Relaxed structures from a DFT study of one Sn atom on free-standing graphene with a six-atom hole (one ring)

They can include metastable forms and reference structures, such as a clean host or a free molecule. Learned potentials proposed many of the starting structures, and made any amorphous part.

A slab (C66Sn), relaxed in r2SCAN+rVV10:
67
Lattice="14.7285 0 0 -7.3642 12.7552 0 0 0 14" pbc="T T F"
C 6.132 0.742 6.825
C 8.576 0.737 6.804
C 11.033 0.74 6.774
C 7.355 1.447 6.816
C 4.906 1.458 6.842
C 9.802 1.451 6.795
C 12.184 1.484 6.766
C 4.911 2.872 6.845
C 7.362 2.87 6.819
C 9.816 2.864 6.803
C 12.275 2.851 6.804
C -1.195 3.544 6.837
C 6.14 3.58 6.831
C 8.585 3.577 6.812
C 11.041 3.569 6.809
C -1.221 4.973 6.826
C 3.682 5.002 6.848
C 6.138 4.994 6.829
C 8.586 4.99 6.812
C 11.044 4.99 6.81
C -2.456 5.691 6.81
C -0.006 5.692 6.835
C 2.452 5.7 6.847
C 4.905 5.705 6.834
C 7.361 5.697 6.816
C 9.818 5.7 6.806
C -2.463 7.11 6.805
C -0.011 7.116 6.823
C 2.446 7.113 6.832
C 4.899 7.116 6.822
C 7.359 7.119 6.807
C 9.816 7.115 6.8
C -3.689 7.824 6.799
C -1.235 7.824 6.811
C 1.212 7.823 6.825
C 3.67 7.819 6.821
C 6.131 7.819 6.806
C 8.583 7.824 6.797
C -3.691 9.25 6.802
C -1.238 9.239 6.811
C 1.208 9.236 6.815
C 3.66 9.238 6.805
C 6.13 9.241 6.786
C 8.574 9.249 6.786
C -0.016 9.946 6.813
C 2.438 9.947 6.805
C 7.349 9.866 6.771
C -4.921 9.978 6.799
C -2.469 9.956 6.812
C 4.89 9.952 6.785
C 4.814 11.32 6.769
C -4.877 11.359 6.819
C -2.469 11.37 6.828
C -0.017 11.37 6.812
C 2.432 11.359 6.793
C -3.703 12.084 6.84
C -1.238 12.081 6.824
C 1.207 12.077 6.802
C 3.665 12.067 6.775
C 3.67 0.77 6.865
C 2.474 1.478 6.904
C 0.018 2.846 6.875
C 2.477 2.87 6.882
C 1.216 3.571 6.875
C 3.69 3.585 6.857
C 1.22 4.987 6.853
Sn 0.537 0.61 7.234

A slab (C66Sn), relaxed in r2SCAN+rVV10:
67
Lattice="14.7285 0 0 -7.3642 12.7552 0 0 0 14" pbc="T T F"
Sn 13.964 0 7.013
C 3.694 0.716 7.011
C 6.149 0.709 6.999
C 8.588 0.708 6.984
C 11.04 0.722 6.983
C 4.925 1.426 7.007
C 7.369 1.417 6.992
C 9.816 1.42 6.983
C 12.259 1.4 6.991
C 2.543 1.46 7.015
C 2.473 2.829 7.017
C 4.921 2.839 7.009
C 7.372 2.841 6.997
C 9.824 2.835 6.989
C 12.272 2.794 6.998
C 0.012 2.9 7.014
C -1.211 3.525 7.009
C 1.228 3.538 7.017
C 3.7 3.548 7.014
C 8.595 3.548 6.995
C 11.054 3.53 6.996
C 6.151 3.55 7.005
C -1.216 4.952 7.012
C 1.236 4.963 7.016
C 3.695 4.969 7.013
C 6.15 4.965 7.009
C 8.598 4.962 7.002
C 11.056 4.954 7.003
C -2.447 5.662 7.008
C 0.008 5.662 7.014
C 2.468 5.674 7.013
C 4.919 5.678 7.011
C 7.374 5.671 7.008
C 9.832 5.666 7.004
C -2.446 7.078 7.01
C 0.009 7.085 7.009
C 2.468 7.089 7.006
C 4.917 7.093 7.009
C 7.373 7.094 7.011
C 9.832 7.082 7.009
C -3.67 7.787 7.01
C -1.214 7.791 7.008
C 1.233 7.794 7.004
C 3.692 7.802 7.004
C 6.148 7.803 7.01
C 8.6 7.793 7.012
C -3.664 9.208 7.01
C -1.213 9.205 7.004
C 1.231 9.208 6.996
C 3.689 9.225 6.996
C 6.153 9.23 7.007
C 8.592 9.217 7.013
C -4.892 9.927 7.012
C -2.443 9.917 7.007
C 0.007 9.915 6.996
C 2.459 9.921 6.99
C 7.375 9.856 7.011
C 4.908 9.962 6.999
C -4.821 11.296 7.012
C -2.439 11.33 7.006
C 0.005 11.339 6.992
C 2.452 11.336 6.983
C 4.895 11.355 6.992
C -3.671 12.04 7.009
C -1.216 12.047 6.998
C 1.224 12.048 6.984
C 3.675 12.034 6.984

A slab (C66Sn), relaxed in r2SCAN+rVV10:
67
Lattice="14.7285 0 0 -7.3642 12.7552 0 0 0 14" pbc="T T F"
Sn 0.385 0.668 6.97
C 3.65 0.738 6.977
C 6.129 0.71 6.992
C 8.584 0.706 7.007
C 11.054 0.712 7.012
C 2.45 1.446 6.97
C 4.897 1.424 6.983
C 7.358 1.413 6.999
C 9.816 1.418 7.008
C 12.215 1.446 7.002
C 0.025 2.845 6.973
C 2.472 2.841 6.971
C 4.91 2.837 6.984
C 7.365 2.835 6.999
C 9.824 2.83 7.003
C 12.285 2.818 6.993
C -1.188 3.531 6.983
C 6.142 3.544 6.995
C 8.591 3.541 7.003
C 11.051 3.535 6.999
C 1.222 3.563 6.972
C 3.689 3.552 6.98
C -1.217 4.954 6.987
C 1.23 4.972 6.981
C 3.686 4.971 6.989
C 6.141 4.957 7.002
C 8.592 4.953 7.006
C 11.051 4.957 6.999
C -2.451 5.664 6.995
C 0 5.672 6.987
C 2.46 5.678 6.99
C 4.909 5.672 7.001
C 7.366 5.659 7.009
C 9.825 5.663 7.005
C -2.457 7.08 6.999
C -0.004 7.092 6.995
C 2.455 7.089 7.002
C 4.906 7.082 7.013
C 7.364 7.081 7.016
C 9.823 7.078 7.008
C -3.683 7.788 7.004
C -1.229 7.797 6.998
C 1.22 7.798 7.002
C 3.679 7.791 7.013
C 6.139 7.784 7.021
C 8.589 7.784 7.015
C -3.682 9.211 7.002
C -1.231 9.212 7.001
C 1.216 9.21 7.009
C 3.67 9.209 7.022
C 6.139 9.205 7.028
C 8.58 9.206 7.016
C 7.359 9.829 7.026
C -4.912 9.93 7.004
C -2.464 9.924 6.998
C -0.008 9.918 7.005
C 2.448 9.919 7.018
C 4.9 9.92 7.03
C -4.858 11.303 6.992
C -2.466 11.339 6.993
C -0.01 11.341 7.004
C 2.444 11.331 7.018
C 4.831 11.289 7.03
C -3.704 12.049 6.986
C 1.216 12.047 7.01
C 3.681 12.035 7.022
C -1.235 12.05 6.996
